Relaxed crystal structures

Tl2Sr11Zn23O36 (P1), relaxed in HSE06:
{"group": "P1", "cell": {"a": 7.976, "b": 7.976, "c": 15.969, "alpha": 80.9, "beta": 89.26, "gamma": 65.29}, "sites": [["Tl", "1a", 0.0002, -0.0002, -0.0009], ["Sr", "1a", 0.2458, 0.2456, -0.0011], ["Sr", "1a", 0.5003, 0.5005, -0.0006], ["Sr", "1a", 0.754, 0.7547, -0.0018], ["O", "1a", 0.8655, 0.4017, 0.0001], ["O", "1a", 0.1389, 0.5966, 0], ["O", "1a", 0.4021, 0.8654, -0.0002], ["O", "1a", 0.5974, 0.1388, 0], ["Zn", "1a", 0.8942, 0.3266, 0.1231], ["Zn", "1a", 0.1399, 0.5794, 0.1232], ["Zn", "1a", 0.3886, 0.8322, 0.1231], ["Zn", "1a", 0.6415, 0.0781, 0.1231], ["O", "1a", 0.1485, 0.0784, 0.1387], ["O", "1a", 0.396, 0.3263, 0.1387], ["O", "1a", 0.6402, 0.5727, 0.1352], ["O", "1a", 0.8876, 0.8197, 0.1352], ["O", "1a", 0.7799, 0.1716, 0.2001], ["O", "1a", 0.0263, 0.4242, 0.2019], ["O", "1a", 0.2719, 0.6793, 0.2001], ["O", "1a", 0.5256, 0.9251, 0.202], ["Zn", "1a", 0.0248, 0.9231, 0.2026], ["Zn", "1a", 0.2807, 0.1765, 0.2076], ["Zn", "1a", 0.5292, 0.4252, 0.2074], ["Zn", "1a", 0.7731, 0.6711, 0.2034], ["Sr", "1a", 0.9296, 0.2386, 0.3269], ["Sr", "1a", 0.1744, 0.5014, 0.3267], ["Sr", "1a", 0.402, 0.766, 0.327], ["Sr", "1a", 0.6652, 0.0107, 0.3267], ["O", "1a", 0.0473, 0.8812, 0.3325], ["O", "1a", 0.2967, 0.1294, 0.335], ["O", "1a", 0.5493, 0.3817, 0.3332], ["O", "1a", 0.8032, 0.638, 0.3278], ["Zn", "1a", 0.0588, 0.8299, 0.4576], ["Zn", "1a", 0.308, 0.0782, 0.4598], ["Zn", "1a", 0.5558, 0.3264, 0.4575], ["Tl", "1a", 0.8054, 0.5751, 0.4598], ["O", "1a", 0.8074, 0.074, 0.4653], ["O", "1a", 0.0619, 0.3169, 0.4699], ["O", "1a", 0.3074, 0.575, 0.4649], ["O", "1a", 0.5518, 0.8267, 0.4693], ["O", "1a", 0.1919, 0.9253, 0.533], ["O", "1a", 0.442, 0.1755, 0.5326], ["O", "1a", 0.6847, 0.4139, 0.5407], ["O", "1a", 0.9498, 0.6799, 0.5386], ["Zn", "1a", 0.9445, 0.1576, 0.5445], ["Zn", "1a", 0.2037, 0.4196, 0.5433], ["Zn", "1a", 0.4302, 0.6721, 0.5446], ["Zn", "1a", 0.6902, 0.9305, 0.5433], ["Sr", "1a", 0.0803, 0.7492, 0.673], ["Sr", "1a", 0.3304, 0.9996, 0.671], ["Sr", "1a", 0.5859, 0.2436, 0.6728], ["Sr", "1a", 0.8374, 0.4914, 0.6753], ["O", "1a", 0.9591, 0.1194, 0.6682], ["O", "1a", 0.2085, 0.3711, 0.6661], ["O", "1a", 0.4533, 0.6253, 0.6678], ["O", "1a", 0.7041, 0.8747, 0.6661], ["Zn", "1a", 0.9748, 0.0742, 0.7968], ["Zn", "1a", 0.2279, 0.3296, 0.7917], ["Zn", "1a", 0.4726, 0.578, 0.7929], ["Zn", "1a", 0.7195, 0.8249, 0.7918], ["O", "1a", 0.2215, 0.8274, 0.8014], ["O", "1a", 0.4746, 0.0742, 0.7987], ["O", "1a", 0.7284, 0.3205, 0.8001], ["O", "1a", 0.9742, 0.5754, 0.7979], ["O", "1a", 0.852, 0.9203, 0.863], ["O", "1a", 0.1123, 0.1828, 0.8622], ["O", "1a", 0.3596, 0.4273, 0.8629], ["O", "1a", 0.607, 0.6729, 0.8634], ["Zn", "1a", 0.1078, 0.6715, 0.8764], ["Zn", "1a", 0.3578, 0.9233, 0.8762], ["Zn", "1a", 0.6105, 0.1695, 0.8763], ["Zn", "1a", 0.8617, 0.4193, 0.8765]]}
